Relaxed structures from a DFT study of CH3CHC(O)CHC adsorbed on Ru(0001)

They can include metastable forms and reference structures, such as a clean host or a free molecule. Learned potentials proposed many of the starting structures, and made any amorphous part.

A slab (C5H5ORu64), relaxed in rev-vdW-DF2 with the first 32 atoms held:
75
Lattice="10.8425 0 0 -5.4212 9.3898 0 0 0 22.5" pbc="T T F"
Ru 0 1.565 6
Ru 2.711 1.565 6
Ru 5.421 1.565 6
Ru 8.132 1.565 6
Ru -1.355 3.912 6
Ru 1.355 3.912 6
Ru 4.066 3.912 6
Ru 6.777 3.912 6
Ru -2.711 6.26 6
Ru 0 6.26 6
Ru 2.711 6.26 6
Ru 5.421 6.26 6
Ru -4.066 8.607 6
Ru -1.355 8.607 6
Ru 1.355 8.607 6
Ru 4.066 8.607 6
Ru 1.355 0.783 8.138
Ru 4.066 0.783 8.138
Ru 6.777 0.783 8.138
Ru 9.487 0.783 8.138
Ru 0 3.13 8.138
Ru 2.711 3.13 8.138
Ru 5.421 3.13 8.138
Ru 8.132 3.13 8.138
Ru -1.355 5.477 8.138
Ru 1.355 5.477 8.138
Ru 4.066 5.477 8.138
Ru 6.777 5.477 8.138
Ru -2.711 7.825 8.138
Ru 0 7.825 8.138
Ru 2.711 7.825 8.138
Ru 5.421 7.825 8.138
Ru 2.721 6.239 10.238
Ru 4.086 8.613 10.25
Ru 2.718 1.549 10.28
Ru 0.009 1.562 10.268
Ru 5.438 1.558 10.273
Ru 8.133 1.562 10.264
Ru -1.349 3.909 10.278
Ru 1.37 3.914 10.271
Ru 4.067 3.918 10.289
Ru 6.782 3.908 10.269
Ru 0.011 6.245 10.273
Ru 5.415 6.249 10.279
Ru -2.704 6.255 10.268
Ru -4.049 8.603 10.274
Ru -1.359 8.609 10.263
Ru 1.348 8.618 10.257
Ru 1.353 0.773 12.332
Ru 4.051 0.797 12.327
Ru 9.523 0.801 12.315
Ru 0.014 3.135 12.334
Ru 2.715 3.082 12.333
Ru 8.135 3.136 12.33
Ru 5.414 3.154 12.337
Ru -1.351 5.439 12.331
Ru 6.751 5.476 12.342
Ru -2.732 7.814 12.324
Ru -0.032 7.815 12.341
Ru 5.467 7.85 12.324
Ru 2.743 7.877 12.304
Ru 6.796 0.776 12.417
Ru 1.289 5.425 12.411
Ru 4.124 5.448 12.443
C 2.674 6.261 13.608
C 2.61 7.466 14.405
O 0.206 7.726 14.362
C 1.392 8.297 14.436
C 6.881 0.363 14.606
H 7.877 0.695 14.932
H 4.759 0.711 14.976
H 3.458 7.783 15.021
H 5.812 2.114 15.304
C 5.745 1.018 15.367
H 5.773 0.733 16.435

A slab (C5H5ORu64), relaxed in rev-vdW-DF2 with the first 32 atoms held:
75
Lattice="10.8425 0 0 -5.4212 9.3898 0 0 0 22.5" pbc="T T F"
Ru 0 1.565 6
Ru 2.711 1.565 6
Ru 5.421 1.565 6
Ru 8.132 1.565 6
Ru -1.355 3.912 6
Ru 1.355 3.912 6
Ru 4.066 3.912 6
Ru 6.777 3.912 6
Ru -2.711 6.26 6
Ru 0 6.26 6
Ru 2.711 6.26 6
Ru 5.421 6.26 6
Ru -4.066 8.607 6
Ru -1.355 8.607 6
Ru 1.355 8.607 6
Ru 4.066 8.607 6
Ru 1.355 0.783 8.138
Ru 4.066 0.783 8.138
Ru 6.777 0.783 8.138
Ru 9.487 0.783 8.138
Ru 0 3.13 8.138
Ru 2.711 3.13 8.138
Ru 5.421 3.13 8.138
Ru 8.132 3.13 8.138
Ru -1.355 5.477 8.138
Ru 1.355 5.477 8.138
Ru 4.066 5.477 8.138
Ru 6.777 5.477 8.138
Ru -2.711 7.825 8.138
Ru 0 7.825 8.138
Ru 2.711 7.825 8.138
Ru 5.421 7.825 8.138
Ru -0.016 1.572 10.227
Ru -4.065 8.584 10.249
Ru 2.738 1.566 10.252
Ru 5.429 1.558 10.28
Ru 8.149 1.555 10.287
Ru -1.351 3.902 10.266
Ru 1.356 3.91 10.273
Ru 4.074 3.91 10.262
Ru 6.772 3.914 10.279
Ru 5.423 6.247 10.274
Ru -2.704 6.255 10.274
Ru 0.005 6.259 10.279
Ru 2.719 6.257 10.269
Ru -1.345 8.608 10.274
Ru 1.362 8.61 10.272
Ru 4.069 8.621 10.279
Ru 1.38 0.744 12.268
Ru 6.813 0.781 12.343
Ru 5.449 3.137 12.33
Ru 8.099 3.149 12.334
Ru -1.352 5.459 12.335
Ru 1.334 5.489 12.33
Ru 4.069 5.499 12.324
Ru 6.783 5.487 12.33
Ru -2.715 7.789 12.32
Ru 0.018 7.813 12.332
Ru 2.727 7.847 12.343
Ru 5.418 7.774 12.322
Ru 4.055 0.767 12.409
Ru 0.001 3.204 12.405
Ru 2.72 3.165 12.369
Ru 9.455 0.759 12.457
C 0.068 1.607 13.629
O 3.574 0.886 14.439
C 1.176 1.055 14.371
C 2.522 1.696 14.416
C 2.716 3.12 14.565
H 4.896 3.104 14.752
H 1.821 3.65 14.911
H 1.066 0.154 14.985
H 4.12 4.685 15.088
C 4.005 3.595 15.195
H 4.028 3.353 16.274

A slab (C5H5ORu64), relaxed in rev-vdW-DF2 with the first 32 atoms held:
75
Lattice="10.8425 0 0 -5.4212 9.3898 0 0 0 22.5" pbc="T T F"
Ru 0 1.565 6
Ru 2.711 1.565 6
Ru 5.421 1.565 6
Ru 8.132 1.565 6
Ru -1.355 3.912 6
Ru 1.355 3.912 6
Ru 4.066 3.912 6
Ru 6.777 3.912 6
Ru -2.711 6.26 6
Ru 0 6.26 6
Ru 2.711 6.26 6
Ru 5.421 6.26 6
Ru -4.066 8.607 6
Ru -1.355 8.607 6
Ru 1.355 8.607 6
Ru 4.066 8.607 6
Ru 1.355 0.783 8.138
Ru 4.066 0.783 8.138
Ru 6.777 0.783 8.138
Ru 9.487 0.783 8.138
Ru 0 3.13 8.138
Ru 2.711 3.13 8.138
Ru 5.421 3.13 8.138
Ru 8.132 3.13 8.138
Ru -1.355 5.477 8.138
Ru 1.355 5.477 8.138
Ru 4.066 5.477 8.138
Ru 6.777 5.477 8.138
Ru -2.711 7.825 8.138
Ru 0 7.825 8.138
Ru 2.711 7.825 8.138
Ru 5.421 7.825 8.138
Ru 5.417 1.552 10.247
Ru 8.132 1.568 10.247
Ru -0.003 1.557 10.283
Ru 2.724 1.556 10.274
Ru -1.344 3.909 10.259
Ru 1.357 3.911 10.276
Ru 4.071 3.905 10.27
Ru 6.78 3.914 10.272
Ru 0.004 6.247 10.273
Ru -2.704 6.257 10.264
Ru 2.722 6.25 10.273
Ru 5.424 6.256 10.273
Ru -4.06 8.605 10.267
Ru -1.353 8.612 10.27
Ru 1.345 8.587 10.266
Ru 4.074 8.615 10.276
Ru 1.383 0.775 12.336
Ru 0.03 3.132 12.324
Ru 2.685 3.146 12.33
Ru -1.335 5.492 12.315
Ru 1.361 5.477 12.329
Ru 4.071 5.47 12.332
Ru 6.766 5.526 12.326
Ru -2.705 7.835 12.337
Ru -0.004 7.774 12.325
Ru 2.717 7.764 12.316
Ru 5.434 7.827 12.33
Ru 3.986 0.748 12.431
Ru 6.859 0.698 12.364
Ru 9.445 0.803 12.38
Ru 5.457 3.185 12.383
Ru 8.171 3.221 12.406
C 5.407 1.483 13.573
O 7.985 0.982 14.137
C 7.544 2.26 14.401
C 6.064 2.406 14.433
C 8.477 3.284 14.672
H -1.345 2.928 14.865
H 7.109 4.937 15.043
H 5.575 2.954 15.244
H -2.011 5.346 15.22
C 8.086 4.552 15.385
H 8.018 4.378 16.475

A slab (C5H5ORu64), relaxed in rev-vdW-DF2 with the first 32 atoms held:
75
Lattice="10.8425 0 0 -5.4212 9.3898 0 0 0 22.5" pbc="T T F"
Ru 0 1.565 6
Ru 2.711 1.565 6
Ru 5.421 1.565 6
Ru 8.132 1.565 6
Ru -1.355 3.912 6
Ru 1.355 3.912 6
Ru 4.066 3.912 6
Ru 6.777 3.912 6
Ru -2.711 6.26 6
Ru 0 6.26 6
Ru 2.711 6.26 6
Ru 5.421 6.26 6
Ru -4.066 8.607 6
Ru -1.355 8.607 6
Ru 1.355 8.607 6
Ru 4.066 8.607 6
Ru 1.355 0.783 8.138
Ru 4.066 0.783 8.138
Ru 6.777 0.783 8.138
Ru 9.487 0.783 8.138
Ru 0 3.13 8.138
Ru 2.711 3.13 8.138
Ru 5.421 3.13 8.138
Ru 8.132 3.13 8.138
Ru -1.355 5.477 8.138
Ru 1.355 5.477 8.138
Ru 4.066 5.477 8.138
Ru 6.777 5.477 8.138
Ru -2.711 7.825 8.138
Ru 0 7.825 8.138
Ru 2.711 7.825 8.138
Ru 5.421 7.825 8.138
Ru 5.425 1.544 10.238
Ru 0.008 1.561 10.268
Ru 2.727 1.552 10.279
Ru 8.132 1.556 10.274
Ru -1.343 3.913 10.262
Ru 1.35 3.909 10.274
Ru 4.057 3.915 10.255
Ru 6.791 3.922 10.258
Ru 0.006 6.244 10.279
Ru -2.713 6.257 10.273
Ru 2.712 6.254 10.273
Ru 5.432 6.259 10.263
Ru -4.058 8.603 10.268
Ru -1.351 8.613 10.284
Ru 1.351 8.606 10.274
Ru 4.07 8.605 10.276
Ru 9.484 0.749 12.33
Ru 1.382 0.782 12.343
Ru 0.02 3.12 12.324
Ru 2.666 3.148 12.323
Ru 8.16 3.132 12.345
Ru 5.394 3.172 12.309
Ru -1.33 5.492 12.323
Ru 1.355 5.471 12.333
Ru 4.042 5.49 12.325
Ru -2.702 7.846 12.343
Ru -0.004 7.775 12.333
Ru 2.694 7.835 12.328
Ru 5.428 7.847 12.324
Ru 4.011 0.744 12.442
Ru 6.849 0.731 12.406
Ru 6.755 5.479 12.411
C 5.466 1.547 13.61
C 5.495 2.744 14.418
O 7.888 3.108 14.355
C 6.675 3.625 14.44
C 6.557 5.076 14.598
H 4.373 5.356 14.64
H 4.629 3.026 15.023
H 7.478 5.5 15.019
C 5.294 5.645 15.204
H 5.328 6.743 15.223
H 5.134 5.289 16.24

A slab (C5H5ORu64), relaxed in rev-vdW-DF2 with the first 32 atoms held:
75
Lattice="10.8425 0 0 -5.4212 9.3898 0 0 0 22.5" pbc="T T F"
Ru 0 1.565 6
Ru 2.711 1.565 6
Ru 5.421 1.565 6
Ru 8.132 1.565 6
Ru -1.355 3.912 6
Ru 1.355 3.912 6
Ru 4.066 3.912 6
Ru 6.777 3.912 6
Ru -2.711 6.26 6
Ru 0 6.26 6
Ru 2.711 6.26 6
Ru 5.421 6.26 6
Ru -4.066 8.607 6
Ru -1.355 8.607 6
Ru 1.355 8.607 6
Ru 4.066 8.607 6
Ru 1.355 0.783 8.138
Ru 4.066 0.783 8.138
Ru 6.777 0.783 8.138
Ru 9.487 0.783 8.138
Ru 0 3.13 8.138
Ru 2.711 3.13 8.138
Ru 5.421 3.13 8.138
Ru 8.132 3.13 8.138
Ru -1.355 5.477 8.138
Ru 1.355 5.477 8.138
Ru 4.066 5.477 8.138
Ru 6.777 5.477 8.138
Ru -2.711 7.825 8.138
Ru 0 7.825 8.138
Ru 2.711 7.825 8.138
Ru 5.421 7.825 8.138
Ru -1.344 8.608 10.249
Ru 1.371 8.593 10.25
Ru 0.011 1.563 10.278
Ru 2.711 1.561 10.262
Ru 5.431 1.565 10.271
Ru 8.138 1.559 10.27
Ru -1.353 3.904 10.273
Ru 1.364 3.901 10.271
Ru 4.073 3.907 10.264
Ru 6.786 3.911 10.272
Ru 0.017 6.242 10.264
Ru -2.708 6.268 10.276
Ru 2.715 6.264 10.274
Ru 5.426 6.259 10.266
Ru -4.046 8.596 10.286
Ru 4.067 8.604 10.273
Ru 1.327 0.779 12.327
Ru 9.517 0.803 12.326
Ru 0.002 3.132 12.326
Ru 8.131 3.122 12.331
Ru 2.709 3.153 12.315
Ru 5.439 3.18 12.325
Ru -1.366 5.418 12.317
Ru 1.359 5.424 12.326
Ru 4.057 5.482 12.335
Ru 6.767 5.48 12.33
Ru 5.394 7.815 12.332
Ru 6.747 0.837 12.377
Ru 4.04 0.875 12.417
Ru -0.083 7.736 12.372
Ru -2.663 7.837 12.381
Ru 2.798 7.793 12.423
C 1.379 8.525 13.566
O -1.203 8.019 14.165
C 6.14 0.061 14.419
C -0.762 9.296 14.405
C 3.756 0.953 14.695
H -3.509 9.192 14.839
H 4.239 1.878 15.029
H 1.716 1.564 15.093
H 6.623 0.616 15.23
C 2.384 0.705 15.262
H 2.447 0.549 16.356
